Relaxed structures from a DFT study of interstitial H in amorphous In-Ga-Zn oxide (In:Ga:Zn = 5:1:6)

They can include metastable forms and reference structures, such as a clean host or a free molecule. Learned potentials proposed many of the starting structures, and made any amorphous part.

A periodic cell (Ga6HIn30O90Zn36, charge -1), relaxed in r2SCAN:
163
Lattice="12.7451 0 0 0 12.7451 0 0 0 12.7451" pbc="T T T"
O 6.208 1.601 0.057
O 6.788 4.534 0.238
Ga 2.976 5.127 0.188
O 1.202 11.542 0.246
O 8.989 12.539 0.2
O 10.582 6.33 0.306
O 3.781 3.486 0.525
O 4.806 11.037 0.496
O 4.14 6.473 0.573
O 9.379 8.949 0.604
O 1.287 1.741 0.835
Zn 11.338 9.236 0.758
Zn 8.598 4.008 0.877
O 1.387 5.684 1.008
Zn 12.502 2.895 1.116
Zn 3.014 11.681 1.073
Zn 12.468 12.549 1.096
Zn 8.978 10.885 1.279
O 11.028 11.108 1.284
In 5.794 3.1 1.49
O 2.611 9.458 1.513
In 9.152 7.021 1.653
In 9.416 1.275 1.849
O 7.12 7.093 1.756
Zn 3.301 7.611 1.836
In 5.641 9.63 1.938
O 11.529 1.273 2.052
In 2.668 2.298 2.211
O 7.729 2.558 2.185
O 9.126 4.982 2.428
O 12.223 8.782 2.502
O 7.643 10.062 2.489
O 12.287 3.9 2.842
O 2.977 12.686 2.795
O 4.629 2.147 2.918
O 2.871 4.294 2.983
O 4.811 8.052 3.13
O 0.447 11.448 3.121
O 9.111 12.299 3.142
In 1.109 5.405 3.212
In 1.335 9.465 3.163
O 5.942 4.604 3.395
Zn 6.217 6.617 3.421
O 2.038 7.34 3.364
In 11.083 11.38 3.401
Zn 10.676 4.905 3.577
O 9.69 7.523 3.603
O 5.278 11.002 3.59
In 4.825 0.318 3.807
Zn 7.307 11.466 3.874
Ga 1.525 12.673 3.943
O 1.346 1.805 3.961
O 9.725 2.353 3.952
In 7.932 3.663 3.956
Ga 11.415 8.103 3.979
Zn 8.431 9.008 3.995
In 11.874 2.125 4.064
O 12.016 6.257 4.108
Ga 4.242 4.365 4.215
O 6.792 0.485 4.584
O 10.388 9.807 4.569
O 11.304 0.16 4.837
Zn 9.285 0.686 4.814
O 7.276 7.437 4.875
In 3.489 7.807 4.881
O 2.467 9.76 4.917
O 9.283 4.828 5.179
O 4.286 5.917 5.315
Zn 4.362 10.554 5.303
O 1.512 4.936 5.416
Zn 8.969 6.69 5.406
O 7.621 10.134 5.441
O 3.841 3.157 5.586
O 12.467 8.439 5.576
O 1.37 12.34 5.725
O 4.3 12.489 5.829
In 1.738 2.873 5.904
O 7.123 3.05 5.947
O 12.436 2.551 6.086
In 0.138 6.387 6.074
Zn 6.589 8.508 6.292
O 4.682 8.928 6.317
Zn 12.283 12.537 6.428
O 8.764 0.09 6.543
In 6.487 0.726 6.609
O 1.992 7.421 6.577
In 10.819 9.422 6.61
Zn 5.447 3.503 6.727
Zn 8.563 4.047 6.811
O 9.995 7.528 6.809
In 1.363 9.48 6.845
Ga 8.177 11.074 6.886
Ga 2.786 12.48 6.902
In 3.066 5.648 7.078
O 12.375 10.652 7.256
O 2.213 1.389 7.59
Zn 11.678 3.445 7.604
O 11.924 5.378 7.559
O 2.749 10.837 7.74
O 6.584 11.57 7.65
O 5.185 1.764 7.846
O 9.76 3.027 7.932
O 9.496 10.396 7.908
O 4.625 4.589 8.074
O 11.672 0.378 8.173
O 1.947 4.179 8.209
In 9.645 0.964 8.319
O 8.322 5.493 8.291
O 6.567 8.394 8.269
Zn 4.567 8.757 8.322
H 7.688 1.185 8.439
In 10.391 6.326 8.51
In 3.449 2.729 8.748
Zn 0.648 1.249 8.919
O 3.567 7.105 8.859
O 0.896 9.015 9.116
Zn 12.244 11.417 9.108
O 12.263 2.826 9.425
In 7.148 6.827 9.417
Zn 6.232 1.669 9.483
Zn 8.877 3.93 9.53
In 6.427 10.986 9.613
Zn 9.562 9.72 9.732
Zn 2.385 10.552 9.679
Zn 4.198 5.436 9.805
O 4.587 10.097 9.822
O 1.202 12.187 9.822
O 10.434 7.936 9.885
In 1.97 7.475 10.141
In 0.945 4.205 10.19
O 10.263 5.001 10.26
O 9.725 0.946 10.411
O 2.038 2.274 10.427
O 4.804 2.867 10.372
O 7.578 2.879 10.366
O 0.299 6.257 10.444
Zn 12.121 8.85 10.415
O 11.142 10.67 10.52
O 6.409 0.057 10.633
O 5.826 5.808 10.677
O 7.993 10.211 10.654
O 2.708 5.259 11.066
In 11.071 2.55 11.209
Zn 6.213 3.919 11.232
Zn 9.797 6.576 11.325
O 7.96 7.157 11.346
O 2.62 9.167 11.26
Zn 10.546 12.193 11.62
In 1.386 0.511 11.684
In 8.002 1.23 11.723
Zn 3.642 2.26 11.777
Zn 4.457 9.633 11.77
O 12.017 0.741 11.94
O 12.437 3.912 12.143
Zn 7.856 9.003 12.116
O 3.421 0.406 12.253
O 12.627 8.415 12.284
Zn 5.31 12.699 12.317
In 12.535 6.111 12.497
O 9.524 2.589 12.726
In 6.16 6.595 12.712
O 5.943 8.742 12.652
Zn 1.38 9.615 12.708

A periodic cell (Ga6HIn30O90Zn36, charge -1), relaxed in HSE06:
163
Lattice="12.7451 0 0 0 12.7451 0 0 0 12.7451" pbc="T T T"
O 6.241 1.587 0.065
O 6.769 4.516 0.243
Ga 2.978 5.111 0.206
O 9.005 12.548 0.189
O 10.606 6.382 0.297
O 1.209 11.553 0.255
O 4.803 11.036 0.489
O 3.792 3.476 0.55
O 4.139 6.458 0.583
O 9.364 8.951 0.606
O 1.319 1.764 0.83
Zn 11.327 9.215 0.778
Zn 8.58 3.997 0.876
O 1.383 5.668 1.018
Zn 12.526 2.898 1.123
Zn 3.023 11.707 1.08
Zn 12.45 12.536 1.092
Zn 8.983 10.892 1.284
O 11.028 11.095 1.316
In 5.801 3.071 1.49
O 2.604 9.447 1.514
In 9.162 7.016 1.648
O 7.139 7.055 1.734
In 9.427 1.275 1.845
Zn 3.312 7.61 1.843
In 5.632 9.655 1.941
O 11.531 1.277 2.048
In 2.681 2.288 2.228
O 7.739 2.556 2.196
O 9.148 4.982 2.405
O 12.241 8.763 2.51
O 7.63 10.076 2.487
O 2.983 12.69 2.814
O 4.642 2.117 2.906
O 12.304 3.893 2.855
O 2.863 4.277 3.001
O 4.816 8.069 3.127
O 0.448 11.432 3.135
O 9.114 12.309 3.138
In 1.116 5.401 3.221
In 1.34 9.456 3.154
O 5.944 4.603 3.415
Zn 6.227 6.627 3.404
O 2.049 7.325 3.37
In 11.087 11.378 3.411
Zn 10.683 4.893 3.569
O 9.7 7.532 3.588
O 5.276 11.024 3.584
In 4.822 0.329 3.86
O 9.737 2.363 3.948
Zn 7.294 11.471 3.888
Ga 1.523 12.663 3.944
O 1.345 1.794 3.959
In 7.934 3.665 3.951
Ga 11.424 8.09 3.979
Zn 8.43 9.016 3.986
In 11.881 2.123 4.059
O 12.024 6.245 4.112
Ga 4.24 4.381 4.22
O 6.784 0.475 4.642
O 10.402 9.806 4.566
O 11.317 0.165 4.82
Zn 9.306 0.689 4.801
O 7.284 7.451 4.855
In 3.484 7.802 4.885
O 2.445 9.736 4.914
O 9.259 4.83 5.16
O 4.264 5.92 5.327
Zn 4.342 10.551 5.291
O 1.516 4.933 5.433
Zn 8.973 6.695 5.386
O 7.63 10.143 5.447
O 3.832 3.158 5.573
O 12.453 8.415 5.586
O 1.357 12.346 5.724
O 4.251 12.464 5.818
In 1.74 2.865 5.879
O 7.12 3.054 5.951
O 12.443 2.584 6.069
In 0.14 6.379 6.073
Zn 6.584 8.505 6.279
O 4.676 8.926 6.305
Zn 12.275 12.515 6.418
O 8.831 0.091 6.551
O 1.983 7.418 6.588
In 10.811 9.401 6.599
In 6.601 0.806 6.659
Zn 5.424 3.497 6.726
Zn 8.565 4.055 6.803
O 9.979 7.523 6.808
In 1.351 9.472 6.838
Ga 8.194 11.09 6.878
Ga 2.766 12.48 6.901
In 3.048 5.642 7.085
O 12.363 10.632 7.237
O 2.213 1.399 7.581
Zn 11.701 3.47 7.607
O 11.911 5.407 7.557
O 2.713 10.837 7.737
O 6.634 11.622 7.671
O 5.184 1.764 7.846
O 9.774 3.04 7.919
O 9.494 10.367 7.883
O 4.602 4.588 8.073
O 11.693 0.382 8.164
O 1.948 4.192 8.243
O 6.553 8.324 8.249
In 9.69 0.994 8.309
O 8.309 5.489 8.289
Zn 4.582 8.73 8.324
H 7.714 1.259 8.378
In 10.369 6.328 8.504
In 3.439 2.733 8.743
Zn 0.657 1.26 8.93
O 3.54 7.102 8.875
O 0.867 9.027 9.118
Zn 12.256 11.41 9.09
O 12.259 2.841 9.441
In 7.135 6.798 9.423
Zn 6.188 1.674 9.512
Zn 8.872 3.924 9.518
In 6.43 11.008 9.608
Zn 9.549 9.721 9.714
Zn 2.375 10.559 9.672
Zn 4.171 5.434 9.816
O 4.616 10.092 9.812
O 1.196 12.189 9.837
O 10.427 7.935 9.872
In 1.946 7.508 10.119
In 0.952 4.202 10.211
O 10.241 5.017 10.246
O 9.73 0.973 10.393
O 2.02 2.255 10.418
O 4.773 2.869 10.377
O 7.568 2.875 10.363
Zn 12.093 8.86 10.431
O 0.337 6.256 10.478
O 11.125 10.683 10.494
O 6.427 0.062 10.633
O 7.965 10.177 10.632
O 5.811 5.801 10.68
O 2.71 5.192 11.095
In 11.087 2.546 11.224
Zn 6.2 3.912 11.232
O 2.622 9.177 11.239
Zn 9.798 6.586 11.32
O 7.945 7.135 11.338
Zn 10.544 12.209 11.591
In 1.388 0.503 11.693
In 8.016 1.239 11.718
Zn 3.598 2.282 11.785
Zn 4.466 9.63 11.76
O 12.023 0.741 11.941
O 12.427 3.917 12.147
Zn 7.839 8.98 12.109
O 3.423 0.413 12.243
O 12.63 8.436 12.287
Zn 5.31 12.711 12.317
In 12.549 6.116 12.508
O 9.526 2.586 12.721
In 6.149 6.582 12.716
O 5.93 8.727 12.675
Zn 1.395 9.624 12.701
